Relaxed surfaces of LiHf2Re (Fm-3m)

Miller indices refer to the conventional cell with roughly a = 6.5 Å. A slab's termination, or an adsorbate's site, needn't be the most stable one. Unless it was free, the lattice is the bulk crystal's, which may come from another functional.

A (110) slab (8 Hf, 4 Li and 4 Re atoms), relaxed in RPBE:
16
Lattice="4.6799 0 0 0 6.6184 0 0 0 22.0198" pbc="T T F"
Li 0 0 7.265
Hf 2.34 1.733 7.59
Hf 2.34 4.885 7.59
Re 0 3.309 7.751
Re 2.34 0 9.76
Hf 0 1.673 9.846
Hf 0 4.945 9.846
Li 2.34 3.309 9.903
Li 0 0 12.117
Hf 2.34 1.636 12.174
Hf 2.34 4.983 12.174
Re 0 3.309 12.26
Re 2.34 0 14.269
Hf 0 1.576 14.43
Hf 0 5.042 14.43
Li 2.34 3.309 14.754

A (110) slab with OH added as an adsorbate (1 H, 16 Hf, 8 Li, 1 O and 8 Re atoms), relaxed in RPBE with the first 16 atoms held:
34
Lattice="4.6799 6.6184 0 -4.6799 6.6184 0 0 0 22.0198" pbc="T T F"
Li 0 0 6.015
Li 0 6.618 6.015
Hf -2.34 4.885 6.34
Hf 2.34 4.885 6.34
Hf -2.34 8.351 6.34
Hf 2.34 8.351 6.34
Re 0 3.309 6.501
Re 0 9.928 6.501
Re -2.34 6.618 8.51
Re 2.34 6.618 8.51
Hf 0 1.673 8.596
Hf 0 4.945 8.596
Hf 0 8.292 8.596
Hf 0 11.563 8.596
Li -2.34 3.309 8.653
Li 2.34 3.309 8.653
Li 0.001 0.001 10.864
Hf -2.343 4.99 10.929
Hf 2.345 4.973 10.941
Li 0.001 6.617 10.864
Hf 2.337 8.247 10.929
Hf -2.335 8.264 10.941
Re 0 3.309 10.995
Re 0.003 9.927 11.003
Re -2.33 6.607 13.033
Re 2.35 6.63 13.032
Hf 0.028 1.597 13.182
Hf 0.028 5.019 13.181
Hf -0.015 8.205 13.191
Hf -0.015 11.647 13.191
Li 2.327 9.927 13.445
Li 2.287 3.31 13.75
O 0.322 3.308 14.56
H 0.204 3.314 15.525

A (110) slab with OH added as an adsorbate (1 H, 16 Hf, 8 Li, 1 O and 8 Re atoms), relaxed in RPBE with the first 16 atoms held:
34
Lattice="4.6799 6.6184 0 -4.6799 6.6184 0 0 0 22.0198" pbc="T T F"
Li 0 0 6.015
Li 0 6.618 6.015
Hf -2.34 4.885 6.34
Hf 2.34 4.885 6.34
Hf -2.34 8.351 6.34
Hf 2.34 8.351 6.34
Re 0 3.309 6.501
Re 0 9.928 6.501
Re -2.34 6.618 8.51
Re 2.34 6.618 8.51
Hf 0 1.673 8.596
Hf 0 4.945 8.596
Hf 0 8.292 8.596
Hf 0 11.563 8.596
Li -2.34 3.309 8.653
Li 2.34 3.309 8.653
Hf -2.344 4.98 10.936
Hf 2.344 4.98 10.936
Li 0 6.62 10.862
Hf -2.336 8.255 10.936
Hf 2.336 8.255 10.936
Li 0 13.234 10.862
Re 0 3.308 10.993
Re 0 9.927 11.005
Re -2.34 6.619 13.033
Re 2.34 6.619 13.033
Hf 0 1.588 13.178
Hf 0 5.026 13.177
Hf 0 8.209 13.194
Hf 0 11.641 13.194
Li -2.3 3.309 13.583
Li 2.3 3.309 13.583
O 0 3.307 14.556
H 0 3.313 15.528
